Relaxed crystal structures

GaTe (I4/mmm), relaxed in r2SCAN+rVV10:
{"group": "I4/mmm", "cell": {"a": 4.184, "c": 11.302}, "sites": [["Ga", "4e", 0, 0, 0.115], ["Te", "4e", 0, 0, 0.36]]}

GaSe (I4/mmm), relaxed in r2SCAN+rVV10:
{"group": "I4/mmm", "cell": {"a": 3.917, "c": 10.506}, "sites": [["Ga", "4e", 0, 0, 0.1197], ["Se", "4e", 0, 0, 0.3542]]}

InTe (I4/mmm), relaxed in r2SCAN+rVV10:
{"group": "I4/mmm", "cell": {"a": 4.429, "c": 12.049}, "sites": [["In", "4e", 0, 0, 0.12], ["Te", "4e", 0, 0, 0.3598]]}

AlTe (I4/mmm), relaxed in r2SCAN+rVV10:
{"group": "I4/mmm", "cell": {"a": 4.167, "c": 11.436}, "sites": [["Al", "4e", 0, 0, 0.1156], ["Te", "4e", 0, 0, 0.3534]]}

GaTe (I4/mmm), relaxed in PBEsol:
{"group": "I4/mmm", "cell": {"a": 4.153, "c": 11.301}, "sites": [["Ga", "4e", 0, 0, 0.1149], ["Te", "4e", 0, 0, 0.361]]}
